Relaxed crystal structures

Ni4MnO5 (C2/m), relaxed in r2SCAN+U:
{"group": "C2/m", "cell": {"a": 9.922, "b": 2.991, "c": 7.333, "beta": 119.49}, "sites": [["Mn", "2a", 0, 0, 0], ["Ni", "4i", 0.1996, 0, 0.7971], ["Ni", "4i", 0.4002, 0, 0.5977], ["O", "2c", 0, 0, 0.5], ["O", "4i", 0.2034, 0, 0.3071], ["O", "4i", 0.3956, 0, 0.1057]]}

Ni4MnO5 (C2/c), relaxed in r2SCAN+U:
{"group": "C2/c", "cell": {"a": 5.182, "b": 14.962, "c": 5.183, "beta": 109.46}, "sites": [["Mn", "4e", 0, 0.0508, 0.25], ["Ni", "4e", 0, 0.2501, 0.25], ["Ni", "4e", 0, 0.449, 0.25], ["Ni", "4e", 0, 0.6516, 0.25], ["Ni", "4e", 0, 0.848, 0.25], ["O", "4c", 0.25, 0.25, 0], ["O", "8f", 0.2606, 0.0531, -0.0019], ["O", "8f", 0.2538, 0.1525, 0.5065]]}
